Relaxed structures from a DFT study of interstitial H near the interface of pseudomorphic Al0.25Ga0.75N on GaN(0001)

They can include metastable forms and reference structures, such as a clean host or a free molecule. Learned potentials proposed many of the starting structures, and made any amorphous part.

A periodic cell (Al20Ga140HN160, net moment 1 μB), relaxed in r2SCAN:
321
Lattice="12.7344 0 0 0 11.0283 0 0 0 25.7721" pbc="T T T"
N -0.001 1.839 0.702
N 3.185 1.837 0.659
N 6.366 1.84 0.707
N 9.548 1.837 0.659
N 1.591 4.595 0.711
N 4.778 4.593 0.705
N 7.954 4.593 0.705
N 11.142 4.595 0.711
N -0.001 7.352 0.669
N 3.182 7.352 0.711
N 6.366 7.353 0.659
N 9.551 7.352 0.711
N 1.591 10.108 0.711
N 4.775 10.109 0.705
N 7.958 10.109 0.705
N 11.142 10.108 0.711
Ga 1.597 0.925 1.325
Ga 4.771 0.922 1.33
Ga 7.962 0.922 1.33
Ga 11.136 0.925 1.325
Ga -0.001 3.673 1.334
Ga 3.187 3.668 1.325
Ga 6.366 3.674 1.343
Ga 9.545 3.668 1.325
Ga 1.585 6.436 1.334
Ga 4.783 6.433 1.325
Ga 7.949 6.433 1.325
Ga 11.147 6.436 1.334
Ga -0.001 9.183 1.334
Ga 3.187 9.192 1.334
Ga 6.366 9.184 1.329
Ga 9.546 9.192 1.334
N 1.595 0.926 3.28
N 4.775 0.919 3.286
N 7.958 0.919 3.286
N 11.138 0.926 3.28
N -0.001 3.67 3.284
N 3.19 3.671 3.28
N 6.366 3.675 3.295
N 9.543 3.671 3.28
N 1.588 6.435 3.303
N 4.782 6.43 3.28
N 7.951 6.43 3.28
N 11.145 6.435 3.303
N -0.001 9.186 3.303
N 3.189 9.193 3.285
N 6.366 9.187 3.286
N 9.543 9.193 3.285
Ga -0.001 1.833 3.92
Ga 3.188 1.837 3.925
Ga 6.366 1.837 3.925
Ga 9.545 1.837 3.925
Ga 1.595 4.579 3.902
Ga 4.776 4.595 3.923
Ga 7.957 4.595 3.923
Ga 11.138 4.579 3.902
Ga -0.001 7.352 3.934
Ga 3.198 7.357 3.902
Ga 6.367 7.352 3.925
Ga 9.534 7.357 3.902
Ga 1.604 10.119 3.902
Ga 4.78 10.112 3.923
Ga 7.953 10.112 3.923
Ga 11.129 10.119 3.902
N -0.001 1.833 5.88
N 3.19 1.836 5.881
N 6.366 1.838 5.882
N 9.542 1.836 5.881
N 1.597 4.565 5.858
N 4.775 4.596 5.881
N 7.957 4.596 5.881
N 11.135 4.565 5.858
N 3.209 7.362 5.858
N 6.366 7.354 5.881
N 9.523 7.362 5.858
N 1.613 10.127 5.858
N 4.778 10.11 5.88
N 7.954 10.11 5.88
N 11.119 10.127 5.858
N -0.001 7.352 5.959
Ga 1.668 6.388 6.433
Ga 11.065 6.388 6.433
Ga -0.001 9.279 6.432
Ga 1.599 0.931 6.52
Ga 4.779 0.917 6.521
Ga 7.953 0.917 6.521
Ga 11.133 0.931 6.52
Ga -0.001 3.668 6.514
Ga 3.195 3.666 6.52
Ga 6.366 3.674 6.521
Ga 9.537 3.666 6.52
Ga 4.787 6.431 6.521
Ga 7.945 6.431 6.521
Ga 3.191 9.194 6.515
Ga 6.366 9.191 6.521
Ga 9.541 9.194 6.515
N 1.63 6.41 8.42
N 11.104 6.41 8.42
Ga -0.001 7.352 8.419
N -0.001 9.235 8.42
N 1.592 0.918 8.476
N 4.775 0.917 8.477
N 7.958 0.917 8.477
N 11.142 0.918 8.476
N 0 3.678 8.475
N 3.182 3.676 8.477
N 6.367 3.676 8.479
N 9.551 3.676 8.477
N 4.774 6.434 8.477
N 7.96 6.434 8.477
N 3.18 9.188 8.475
N 6.367 9.189 8.477
N 9.553 9.188 8.475
Ga -0.001 1.834 9.117
Ga 3.186 1.837 9.115
Ga 6.367 1.836 9.118
Ga 9.547 1.837 9.115
Ga 1.591 4.585 9.119
Ga 4.775 4.595 9.118
Ga 7.958 4.595 9.118
Ga 11.142 4.585 9.119
Ga 3.19 7.356 9.119
Ga 6.367 7.353 9.115
Ga 9.543 7.357 9.119
Ga 1.599 10.113 9.119
Ga 4.778 10.111 9.117
Ga 7.955 10.111 9.117
Ga 11.134 10.113 9.119
H -0.001 7.351 10.323
N 3.184 1.837 11.068
N 6.366 1.833 11.074
N 9.548 1.837 11.068
N 12.733 1.839 11.075
N 1.593 4.6 11.075
N 4.772 4.597 11.075
N 7.96 4.596 11.075
N 11.139 4.6 11.075
N 3.178 7.347 11.075
N 9.553 7.347 11.075
N 6.366 7.353 11.068
N 1.584 10.109 11.075
N 4.773 10.107 11.074
N 7.958 10.107 11.074
N 11.148 10.109 11.075
N 12.733 7.352 11.333
Ga 1.595 0.927 11.718
Ga 4.774 0.918 11.716
Ga 7.958 0.918 11.716
Ga 11.137 0.927 11.718
Ga 3.188 3.668 11.717
Ga 6.366 3.674 11.705
Ga 9.544 3.668 11.717
Ga 12.733 3.677 11.712
Ga 4.782 6.433 11.717
Ga 7.949 6.433 11.717
Ga 3.183 9.19 11.712
Ga 6.366 9.189 11.717
Ga 9.549 9.19 11.712
Ga 1.646 6.401 11.782
Ga 11.086 6.401 11.782
Ga 12.733 9.254 11.782
N 1.623 0.937 13.677
N 4.744 0.936 13.676
N 7.989 0.936 13.675
N 11.11 0.937 13.677
N 3.183 3.639 13.677
N 9.55 3.639 13.677
N -0.001 3.677 13.658
N 6.366 3.676 13.652
N 1.571 6.444 13.717
N 11.162 6.444 13.717
N 4.806 6.452 13.677
N 7.927 6.451 13.677
N -0.001 9.166 13.717
N 3.181 9.189 13.657
N 6.366 9.153 13.676
N 9.552 9.189 13.657
Ga -0.001 1.837 14.298
Al 3.185 1.837 14.283
Ga 6.367 1.838 14.293
Al 9.548 1.837 14.283
Ga 1.593 4.583 14.315
Ga 4.776 4.594 14.295
Ga 7.957 4.594 14.295
Ga 11.14 4.583 14.315
Al -0.001 7.352 14.304
Ga 3.193 7.355 14.314
Al 6.366 7.352 14.283
Ga 9.54 7.355 14.314
Ga 1.6 10.116 14.315
Ga 4.776 10.109 14.296
Ga 7.957 10.109 14.296
Ga 11.133 10.116 14.315
N 3.183 1.838 16.175
N 9.55 1.838 16.175
N 6.366 1.873 16.249
N -0.001 7.352 16.189
N 6.366 7.352 16.175
N -0.001 1.873 16.253
N 1.56 4.573 16.263
N 4.805 4.577 16.25
N 7.927 4.577 16.25
N 11.172 4.573 16.263
N 3.186 7.389 16.263
N 9.547 7.389 16.263
N 1.625 10.093 16.263
N 4.744 10.091 16.251
N 7.989 10.091 16.251
N 11.107 10.093 16.263
Al 6.366 3.675 16.85
Ga 1.598 0.925 16.861
Ga 4.769 0.922 16.855
Ga 7.963 0.922 16.855
Ga 11.134 0.925 16.861
Al -0.001 3.672 16.861
Ga 3.186 3.667 16.86
Ga 9.547 3.667 16.86
Ga 1.587 6.435 16.863
Ga 4.783 6.435 16.86
Ga 7.949 6.435 16.86
Ga 11.146 6.435 16.863
Ga -0.001 9.185 16.863
Al 3.186 9.191 16.86
Ga 6.366 9.182 16.855
Al 9.546 9.191 16.86
N -0.001 3.675 18.748
N 6.366 3.676 18.739
N 3.184 9.19 18.747
N 9.549 9.19 18.747
N 1.624 0.939 18.814
N 4.742 0.937 18.81
N 7.991 0.938 18.81
N 11.108 0.939 18.814
N 3.184 3.637 18.813
N 9.549 3.637 18.813
N 1.558 6.451 18.816
N 4.809 6.451 18.813
N 7.924 6.451 18.813
N 11.174 6.452 18.816
N -0.001 9.152 18.816
N 6.366 9.151 18.811
Ga -0.001 1.844 19.419
Al 3.184 1.837 19.415
Ga 6.366 1.844 19.413
Al 9.549 1.837 19.415
Ga 1.586 4.591 19.418
Ga 4.781 4.591 19.416
Ga 7.951 4.591 19.416
Ga 11.146 4.591 19.418
Al -0.001 7.352 19.417
Ga 3.184 7.358 19.417
Al 6.366 7.352 19.415
Ga 9.549 7.358 19.417
Ga 1.597 10.106 19.418
Ga 4.77 10.106 19.416
Ga 7.963 10.106 19.416
Ga 11.135 10.106 19.418
N 3.183 1.838 21.301
N 9.55 1.838 21.301
N -0.001 7.352 21.303
N 6.366 7.352 21.301
N -0.001 1.875 21.374
N 6.366 1.876 21.368
N 1.558 4.576 21.373
N 4.808 4.576 21.371
N 7.925 4.575 21.371
N 11.174 4.576 21.373
N 3.183 7.39 21.373
N 9.55 7.39 21.373
N 1.624 10.09 21.373
N 4.742 10.09 21.371
N 7.991 10.09 21.371
N 11.109 10.089 21.373
Ga 1.598 0.922 21.974
Ga 4.769 0.923 21.972
Ga 7.964 0.923 21.972
Ga 11.134 0.922 21.974
Al -0.001 3.676 21.976
Ga 3.183 3.668 21.973
Al 6.366 3.675 21.973
Ga 9.55 3.668 21.973
Ga 1.584 6.437 21.975
Ga 4.781 6.436 21.973
Ga 7.951 6.436 21.973
Ga 11.148 6.437 21.975
Ga -0.001 9.182 21.975
Al 3.183 9.19 21.975
Ga 6.366 9.182 21.972
Al 9.55 9.19 21.975
N 1.627 0.938 23.928
N 4.74 0.939 23.926
N 7.992 0.939 23.926
N 11.106 0.938 23.928
N 3.183 3.636 23.928
N 9.55 3.636 23.928
N -0.001 3.677 23.867
N 6.366 3.675 23.863
N 1.556 6.453 23.93
N 4.809 6.453 23.928
N 7.923 6.453 23.928
N 11.177 6.453 23.93
N -0.001 9.149 23.93
N 6.366 9.149 23.926
N 3.183 9.19 23.867
N 9.55 9.19 23.867
Ga -0.001 1.841 24.524
Al 3.184 1.837 24.535
Ga 6.366 1.842 24.528
Al 9.549 1.837 24.535
Ga 1.588 4.593 24.529
Ga 4.779 4.592 24.526
Ga 7.953 4.592 24.526
Ga 11.145 4.593 24.529
Al -0.001 7.352 24.54
Ga 3.183 7.355 24.529
Al 6.366 7.352 24.535
Ga 9.55 7.355 24.529
Ga 1.594 10.106 24.529
Ga 4.772 10.107 24.526
Ga 7.961 10.108 24.526
Ga 11.139 10.106 24.529

A periodic cell (Al20Ga140HN160, net moment 1 μB), relaxed in r2SCAN:
321
Lattice="12.7344 0 0 0 11.0283 0 0 0 25.7721" pbc="T T T"
N 0 1.839 0.71
N 3.185 1.837 0.664
N 6.369 1.838 0.709
N 9.551 1.837 0.664
N 1.591 4.593 0.711
N 4.778 4.593 0.71
N 7.959 4.593 0.709
N 11.145 4.593 0.71
N 0.001 7.351 0.665
N 3.184 7.353 0.71
N 6.369 7.351 0.663
N 9.552 7.353 0.71
N 1.594 10.107 0.709
N 4.775 10.107 0.709
N 7.962 10.107 0.709
N 11.141 10.107 0.71
Ga 1.597 0.92 1.331
Ga 4.772 0.92 1.332
Ga 7.965 0.92 1.333
Ga 11.137 0.92 1.333
Ga 0 3.675 1.345
Ga 3.185 3.669 1.333
Ga 6.369 3.674 1.344
Ga 9.551 3.668 1.333
Ga 1.587 6.435 1.333
Ga 4.782 6.436 1.331
Ga 7.955 6.435 1.333
Ga 11.148 6.435 1.333
Ga 0 9.183 1.333
Ga 3.185 9.19 1.344
Ga 6.369 9.183 1.333
Ga 9.551 9.189 1.346
N 1.595 0.916 3.287
N 4.778 0.917 3.287
N 7.963 0.917 3.289
N 11.141 0.917 3.288
N 0.002 3.673 3.298
N 3.187 3.671 3.29
N 6.372 3.673 3.295
N 9.553 3.671 3.288
N 1.592 6.432 3.291
N 4.781 6.433 3.287
N 7.96 6.432 3.289
N 11.146 6.432 3.288
N 0.001 9.186 3.289
N 3.186 9.189 3.295
N 6.37 9.186 3.288
N 9.553 9.187 3.297
Ga 0.001 1.831 3.92
Ga 3.187 1.831 3.92
Ga 6.37 1.835 3.923
Ga 9.553 1.835 3.928
Ga 1.595 4.593 3.921
Ga 4.782 4.595 3.917
Ga 7.963 4.594 3.924
Ga 11.142 4.594 3.922
Ga 9.553 7.349 3.926
Ga 0 7.351 3.925
Ga 3.189 7.351 3.92
Ga 6.372 7.351 3.927
Ga 1.593 10.106 3.923
Ga 4.78 10.107 3.923
Ga 7.961 10.107 3.925
Ga 11.145 10.107 3.925
N 0.001 1.829 5.878
N 3.188 1.827 5.876
N 6.371 1.835 5.881
N 9.553 1.835 5.884
N 1.597 4.591 5.886
N 4.786 4.596 5.875
N 7.965 4.593 5.882
N 11.143 4.593 5.88
N 9.556 7.348 5.883
N 0.001 7.351 5.882
N 3.191 7.352 5.877
N 6.373 7.35 5.883
N 1.594 10.105 5.881
N 4.78 10.106 5.88
N 7.962 10.107 5.882
N 11.145 10.105 5.883
Ga 1.593 0.913 6.511
Ga 4.782 0.913 6.513
Ga 7.961 0.915 6.517
Ga 11.142 0.913 6.516
Ga 3.202 3.665 6.483
Ga 6.375 3.673 6.513
Ga 9.552 3.672 6.516
Ga 12.729 3.665 6.497
Ga 1.598 6.441 6.497
Ga 4.782 6.433 6.511
Ga 7.964 6.431 6.517
Ga 11.145 6.43 6.518
Ga 0.002 9.189 6.515
Ga 3.188 9.19 6.514
Ga 6.372 9.188 6.516
Ga 9.552 9.186 6.518
N 1.593 0.914 8.472
N 4.78 0.914 8.472
N 7.96 0.916 8.475
N 11.143 0.913 8.475
N 0.005 3.665 8.467
N 3.219 3.656 8.451
N 6.375 3.674 8.475
N 9.556 3.672 8.476
N 1.603 6.43 8.465
N 4.781 6.433 8.472
N 7.965 6.431 8.475
N 11.151 6.427 8.481
N 0.004 9.186 8.476
N 3.187 9.189 8.476
N 6.371 9.188 8.474
N 9.553 9.185 8.478
Ga 1.634 4.568 8.958
Ga -0.001 1.824 9.104
Ga 3.188 1.821 9.094
Ga 6.371 1.835 9.108
Ga 9.55 1.833 9.109
Ga 4.791 4.599 9.096
Ga 7.965 4.596 9.108
Ga 11.141 4.587 9.106
Ga 9.556 7.347 9.113
Ga 0.006 7.353 9.103
Ga 3.194 7.353 9.103
Ga 6.376 7.353 9.107
Ga 1.594 10.105 9.11
Ga 4.783 10.107 9.107
Ga 7.961 10.107 9.111
Ga 11.143 10.104 9.109
H 0.629 5.17 10.691
N 1.468 4.665 11.02
N 6.359 1.843 11.068
N 9.544 1.837 11.066
N 12.721 1.8 11.068
N 3.159 1.855 11.056
N 4.747 4.61 11.061
N 7.951 4.6 11.068
N 11.146 4.585 11.078
N 0.015 7.343 11.073
N 9.556 7.342 11.073
N 3.209 7.373 11.068
N 6.372 7.357 11.064
N 1.589 10.107 11.071
N 4.78 10.126 11.067
N 7.956 10.111 11.07
N 11.138 10.098 11.068
Ga 1.585 0.906 11.718
Ga 4.774 0.927 11.71
Ga 7.952 0.92 11.71
Ga 11.116 0.895 11.715
Ga 3.233 3.648 11.725
Ga 6.364 3.679 11.698
Ga 9.532 3.672 11.712
Ga 4.791 6.448 11.717
Ga 7.959 6.437 11.713
Ga 11.141 6.433 11.726
Ga 3.196 9.217 11.704
Ga 6.368 9.194 11.712
Ga 9.543 9.183 11.701
Ga 12.726 9.195 11.713
Ga 12.644 3.568 11.773
Ga 1.643 6.565 11.79
N 6.354 3.682 13.643
N 9.545 9.19 13.649
N 1.615 0.937 13.674
N 4.733 0.947 13.668
N 7.982 0.94 13.671
N 11.103 0.935 13.674
N 9.542 3.642 13.672
N 3.16 3.653 13.653
N 12.722 3.666 13.679
N 1.565 6.465 13.704
N 4.804 6.457 13.674
N 7.925 6.453 13.673
N 11.173 6.45 13.681
N 3.182 9.195 13.65
N 6.362 9.159 13.672
N 12.73 9.155 13.674
Al 3.172 1.838 14.28
Ga 6.361 1.843 14.29
Al 9.542 1.838 14.28
Ga 12.725 1.819 14.315
Ga 1.577 4.601 14.304
Ga 4.772 4.605 14.294
Ga 7.949 4.598 14.292
Ga 11.123 4.599 14.308
Ga 3.199 7.368 14.317
Al 6.368 7.359 14.28
Ga 9.544 7.355 14.296
Al 12.722 7.361 14.296
Ga 1.588 10.107 14.297
Ga 4.774 10.117 14.293
Ga 7.955 10.112 14.291
Ga 11.134 10.107 14.296
N 3.176 1.845 16.168
N 9.545 1.84 16.172
N 6.361 1.877 16.244
N 1.553 4.58 16.249
N 4.797 4.579 16.244
N 7.92 4.579 16.246
N 6.363 7.355 16.172
N 9.546 7.389 16.249
N 12.729 7.355 16.181
N 1.619 10.093 16.25
N 4.739 10.097 16.247
N 7.986 10.094 16.246
N 11.106 10.092 16.249
N 12.728 1.872 16.259
N 11.166 4.579 16.255
N 3.183 7.393 16.26
Al 6.361 3.678 16.848
Ga 1.595 0.924 16.86
Ga 4.764 0.928 16.853
Ga 7.959 0.924 16.853
Ga 11.126 0.922 16.86
Ga 3.177 3.672 16.858
Ga 9.541 3.669 16.857
Al 12.727 3.677 16.855
Ga 1.581 6.441 16.861
Ga 4.781 6.439 16.859
Ga 7.948 6.439 16.854
Ga 11.142 6.439 16.861
Al 3.181 9.197 16.856
Ga 6.363 9.187 16.854
Al 9.545 9.192 16.851
Ga 12.729 9.188 16.86
N 6.362 3.678 18.737
N 12.73 3.678 18.742
N 3.18 9.193 18.742
N 9.547 9.191 18.739
N 1.622 0.94 18.811
N 4.738 0.941 18.807
N 7.987 0.94 18.807
N 11.104 0.939 18.812
N 3.179 3.64 18.809
N 9.546 3.639 18.81
N 1.556 6.454 18.811
N 4.806 6.453 18.81
N 7.922 6.454 18.808
N 11.172 6.454 18.812
N 6.363 9.154 18.808
N 12.731 9.154 18.812
Al 3.18 1.84 19.415
Ga 6.363 1.847 19.413
Al 9.546 1.839 19.415
Ga 12.73 1.846 19.416
Ga 1.582 4.593 19.418
Ga 4.778 4.593 19.416
Ga 7.948 4.593 19.415
Ga 11.143 4.593 19.417
Ga 3.181 7.361 19.416
Al 6.365 7.354 19.414
Ga 9.546 7.361 19.416
Al 12.731 7.354 19.416
Ga 1.594 10.108 19.418
Ga 4.767 10.109 19.415
Ga 7.961 10.108 19.414
Ga 11.132 10.107 19.417
N 3.182 1.839 21.3
N 9.548 1.839 21.3
N 6.365 7.353 21.3
N 12.732 7.353 21.301
N 6.365 1.877 21.368
N 12.732 1.877 21.37
N 1.556 4.577 21.371
N 4.806 4.577 21.37
N 7.923 4.577 21.369
N 11.173 4.576 21.371
N 3.182 7.391 21.37
N 9.548 7.391 21.37
N 1.623 10.091 21.372
N 4.74 10.091 21.37
N 7.99 10.091 21.369
N 11.107 10.09 21.371
Ga 1.596 0.924 21.976
Ga 4.767 0.924 21.974
Ga 7.963 0.923 21.974
Ga 11.133 0.923 21.975
Ga 3.181 3.669 21.976
Al 6.365 3.676 21.975
Ga 9.548 3.669 21.975
Al 12.732 3.676 21.976
Ga 1.583 6.438 21.976
Ga 4.78 6.438 21.975
Ga 7.95 6.437 21.974
Ga 11.147 6.437 21.975
Al 3.182 9.191 21.975
Ga 6.365 9.183 21.974
Al 9.548 9.191 21.975
Ga 12.732 9.183 21.976
N 1.626 0.939 23.929
N 4.74 0.939 23.928
N 7.993 0.939 23.928
N 11.107 0.939 23.928
N 3.183 3.636 23.929
N 9.55 3.635 23.928
N -0.001 3.676 23.866
N 6.366 3.676 23.865
N 1.556 6.453 23.929
N 4.81 6.453 23.928
N 7.923 6.453 23.928
N 11.177 6.453 23.929
N -0.001 9.149 23.929
N 6.367 9.149 23.928
N 3.183 9.19 23.865
N 9.55 9.19 23.865
Ga -0.001 1.842 24.531
Al 3.183 1.838 24.54
Ga 6.367 1.842 24.53
Al 9.55 1.837 24.539
Ga 1.587 4.592 24.532
Ga 4.779 4.592 24.531
Ga 7.955 4.593 24.531
Ga 11.145 4.592 24.531
Al -0.001 7.352 24.54
Ga 3.183 7.356 24.531
Al 6.367 7.352 24.539
Ga 9.55 7.356 24.531
Ga 1.595 10.106 24.53
Ga 4.771 10.106 24.53
Ga 7.962 10.107 24.531
Ga 11.138 10.106 24.531

A periodic cell (Al20Ga140HN160, charge -1), relaxed in r2SCAN:
321
Lattice="12.7344 0 0 0 11.0283 0 0 0 25.7721" pbc="T T T"
N 3.182 1.837 0.661
N 6.365 1.841 0.711
N 9.547 1.837 0.661
N 12.732 1.837 0.706
N 1.589 4.593 0.704
N 4.776 4.593 0.706
N 7.954 4.593 0.706
N 11.141 4.593 0.704
N 3.183 7.355 0.706
N 6.365 7.353 0.661
N 9.546 7.355 0.706
N 12.732 7.352 0.658
N 1.591 10.108 0.704
N 4.772 10.11 0.708
N 7.957 10.11 0.708
N 11.138 10.108 0.704
Ga 1.597 0.92 1.336
Ga 4.768 0.923 1.341
Ga 7.962 0.923 1.341
Ga 11.133 0.92 1.336
Ga 3.182 3.669 1.336
Ga 9.547 3.669 1.336
Ga 12.732 3.674 1.345
Ga 1.585 6.436 1.333
Ga 4.78 6.435 1.336
Ga 7.95 6.435 1.336
Ga 11.145 6.436 1.333
Ga 3.181 9.192 1.347
Ga 6.365 9.185 1.339
Ga 9.548 9.192 1.347
Ga 12.732 9.185 1.334
Ga 6.365 3.677 1.354
N 1.596 0.916 3.286
N 4.771 0.923 3.293
N 7.958 0.923 3.293
N 11.133 0.916 3.286
N 3.184 3.672 3.285
N 6.364 3.678 3.302
N 9.546 3.672 3.285
N 12.732 3.671 3.288
N 1.59 6.435 3.28
N 4.779 6.431 3.285
N 7.95 6.431 3.285
N 11.139 6.435 3.28
N 3.182 9.195 3.292
N 6.364 9.189 3.291
N 9.547 9.195 3.292
N 12.732 9.19 3.282
Ga 3.179 1.84 3.943
Ga 6.365 1.839 3.939
Ga 9.55 1.84 3.943
Ga 12.732 1.828 3.922
Ga 1.591 4.594 3.924
Ga 4.769 4.595 3.94
Ga 7.96 4.595 3.94
Ga 11.138 4.594 3.924
Ga 3.187 7.354 3.92
Ga 6.365 7.352 3.937
Ga 9.542 7.354 3.92
Ga 12.732 7.353 3.926
Ga 1.587 10.106 3.937
Ga 4.773 10.112 3.935
Ga 7.956 10.112 3.936
Ga 11.142 10.106 3.937
N 3.177 1.842 5.893
N 6.365 1.843 5.889
N 9.553 1.842 5.893
N 12.732 1.813 5.861
N 1.588 4.594 5.865
N 4.768 4.594 5.891
N 7.962 4.594 5.891
N 11.141 4.594 5.864
N 12.732 7.349 5.865
N 3.198 7.361 5.859
N 6.365 7.356 5.885
N 9.531 7.361 5.859
N 1.586 10.099 5.887
N 4.774 10.117 5.886
N 7.955 10.117 5.886
N 11.143 10.099 5.887
Ga 1.586 0.909 6.529
Ga 4.77 0.927 6.532
Ga 7.959 0.927 6.532
Ga 11.143 0.909 6.529
Ga 6.365 3.682 6.535
Ga 12.732 3.656 6.498
Ga 1.602 6.439 6.497
Ga 4.772 6.435 6.526
Ga 7.957 6.435 6.526
Ga 11.126 6.439 6.497
Ga 3.183 9.189 6.526
Ga 6.364 9.195 6.528
Ga 9.546 9.189 6.526
Ga 12.732 9.169 6.549
Ga 3.164 3.685 6.551
Ga 9.565 3.685 6.551
N 12.732 3.584 8.411
N 1.663 6.473 8.409
N 11.066 6.474 8.409
N 1.596 0.891 8.48
N 4.771 0.933 8.484
N 7.958 0.933 8.484
N 11.133 0.891 8.48
N 3.146 3.695 8.499
N 6.364 3.685 8.488
N 9.584 3.696 8.499
N 4.787 6.434 8.477
N 7.942 6.434 8.477
N 12.732 9.143 8.498
N 3.195 9.201 8.48
N 6.364 9.199 8.481
N 9.533 9.201 8.48
Ga 6.364 1.848 9.119
Ga 12.732 1.807 9.102
Ga 3.166 1.855 9.115
Ga 9.564 1.855 9.115
Ga 4.751 4.596 9.117
Ga 7.978 4.596 9.117
Ga 1.482 4.655 9.149
Ga 12.732 7.226 9.147
Ga 3.199 7.36 9.103
Ga 6.365 7.354 9.115
Ga 9.53 7.36 9.103
Ga 1.579 10.082 9.118
Ga 4.774 10.123 9.117
Ga 7.955 10.124 9.117
Ga 11.15 10.082 9.118
Ga 11.248 4.655 9.15
H 12.731 5.51 9.778
N 3.189 1.833 11.073
N 6.365 1.834 11.079
N 9.54 1.833 11.073
N 12.732 1.839 11.07
N 1.633 4.573 11.132
N 4.777 4.596 11.078
N 7.952 4.596 11.078
N 11.096 4.572 11.133
N 3.179 7.349 11.07
N 9.55 7.349 11.07
N 6.365 7.351 11.072
N 12.732 7.4 11.127
N 1.591 10.119 11.08
N 4.777 10.108 11.076
N 7.953 10.108 11.076
N 11.138 10.119 11.08
Ga 1.592 0.927 11.707
Ga 4.772 0.915 11.71
Ga 7.957 0.915 11.71
Ga 11.137 0.927 11.707
Ga 3.2 3.664 11.727
Ga 6.364 3.678 11.698
Ga 9.529 3.664 11.727
Ga 12.732 3.687 11.701
Ga 1.578 6.428 11.712
Ga 4.77 6.433 11.707
Ga 7.959 6.433 11.707
Ga 11.151 6.428 11.712
Ga 3.177 9.187 11.697
Ga 6.364 9.185 11.709
Ga 9.552 9.187 11.697
Ga 12.732 9.212 11.727
N 1.622 0.94 13.676
N 4.744 0.933 13.676
N 7.986 0.934 13.676
N 11.107 0.94 13.676
N 3.193 3.634 13.695
N 9.536 3.634 13.695
N 6.364 3.675 13.653
N 12.732 3.674 13.661
N 1.561 6.452 13.685
N 4.804 6.45 13.675
N 7.925 6.45 13.675
N 11.168 6.452 13.685
N 3.181 9.19 13.651
N 6.364 9.152 13.674
N 9.548 9.19 13.651
N 12.732 9.168 13.695
Al 3.184 1.835 14.28
Ga 6.365 1.838 14.286
Al 9.546 1.835 14.28
Ga 12.732 1.839 14.286
Ga 1.592 4.593 14.282
Ga 4.776 4.595 14.291
Ga 7.953 4.595 14.291
Ga 11.137 4.593 14.282
Ga 3.18 7.352 14.286
Al 6.365 7.35 14.272
Ga 9.549 7.352 14.286
Al 12.732 7.356 14.271
Ga 1.592 10.114 14.29
Ga 4.773 10.107 14.285
Ga 7.956 10.107 14.285
Ga 11.137 10.114 14.29
N 3.182 1.835 16.177
N 9.547 1.835 16.177
N 6.365 1.873 16.248
N 12.732 1.871 16.249
N 1.56 4.576 16.248
N 11.17 4.576 16.248
N 3.183 7.388 16.248
N 6.365 7.352 16.17
N 9.547 7.388 16.248
N 12.732 7.353 16.172
N 4.743 10.09 16.246
N 7.987 10.09 16.246
N 4.806 4.578 16.252
N 7.923 4.578 16.252
N 1.623 10.092 16.251
N 11.106 10.092 16.251
Ga 1.595 0.922 16.849
Ga 4.768 0.92 16.847
Ga 7.962 0.921 16.847
Ga 11.134 0.922 16.849
Ga 3.181 3.669 16.845
Al 6.365 3.676 16.845
Ga 9.548 3.669 16.845
Al 12.732 3.676 16.84
Ga 1.583 6.436 16.843
Ga 4.779 6.437 16.847
Ga 7.95 6.437 16.847
Ga 11.146 6.436 16.843
Al 3.182 9.19 16.843
Ga 6.365 9.182 16.845
Al 9.547 9.19 16.843
Ga 12.732 9.183 16.844
N 6.364 3.675 18.738
N 12.732 3.676 18.735
N 3.182 9.19 18.737
N 9.547 9.19 18.737
N 1.623 0.938 18.808
N 4.74 0.937 18.807
N 7.989 0.937 18.807
N 11.107 0.938 18.808
N 3.182 3.637 18.806
N 9.548 3.637 18.806
N 1.557 6.452 18.804
N 4.807 6.452 18.807
N 7.923 6.452 18.807
N 11.173 6.452 18.804
N 6.365 9.151 18.805
N 12.732 9.152 18.805
Al 3.182 1.838 19.407
Ga 6.365 1.843 19.409
Al 9.548 1.838 19.407
Ga 12.732 1.845 19.407
Ga 1.584 4.591 19.405
Ga 4.778 4.591 19.407
Ga 7.951 4.591 19.407
Ga 11.146 4.591 19.405
Ga 3.181 7.358 19.407
Al 6.365 7.352 19.407
Ga 9.549 7.358 19.407
Al 12.732 7.352 19.404
Ga 1.595 10.105 19.407
Ga 4.768 10.105 19.408
Ga 7.962 10.105 19.408
Ga 11.135 10.105 19.407
N 3.182 1.838 21.296
N 9.548 1.838 21.296
N 6.365 7.352 21.297
N 12.732 7.352 21.294
N 6.365 1.875 21.367
N 12.732 1.876 21.366
N 1.556 4.575 21.365
N 4.806 4.576 21.366
N 7.923 4.576 21.366
N 11.173 4.576 21.365
N 3.182 7.39 21.366
N 9.548 7.39 21.366
N 1.623 10.09 21.366
N 4.74 10.09 21.366
N 7.989 10.09 21.366
N 11.107 10.089 21.366
Ga 1.596 0.923 21.969
Ga 4.767 0.922 21.971
Ga 7.963 0.923 21.971
Ga 11.133 0.922 21.969
Ga 3.181 3.668 21.969
Al 6.365 3.676 21.971
Ga 9.548 3.668 21.969
Al 12.732 3.676 21.97
Ga 1.583 6.436 21.968
Ga 4.779 6.437 21.97
Ga 7.95 6.436 21.97
Ga 11.147 6.436 21.968
Al 3.181 9.19 21.97
Ga 6.365 9.182 21.971
Al 9.548 9.19 21.97
Ga 12.732 9.182 21.968
N 1.625 0.939 23.924
N 4.739 0.939 23.925
N 7.991 0.939 23.925
N 11.105 0.939 23.924
N 3.182 3.635 23.924
N 9.548 3.635 23.924
N 6.365 3.675 23.862
N 12.732 3.675 23.861
N 1.555 6.453 23.923
N 4.808 6.453 23.924
N 7.921 6.453 23.924
N 11.175 6.453 23.923
N 12.732 9.15 23.922
N 3.182 9.19 23.861
N 6.365 9.15 23.925
N 9.547 9.19 23.861
Al 3.182 1.838 24.538
Ga 6.365 1.843 24.533
Al 9.548 1.838 24.538
Ga 12.732 1.841 24.529
Ga 1.586 4.592 24.528
Ga 4.777 4.592 24.53
Ga 7.952 4.592 24.53
Ga 11.144 4.592 24.528
Ga 3.182 7.356 24.529
Al 6.365 7.352 24.538
Ga 9.548 7.357 24.529
Al 12.732 7.352 24.536
Ga 1.593 10.107 24.528
Ga 4.769 10.107 24.531
Ga 7.96 10.107 24.531
Ga 11.136 10.107 24.528
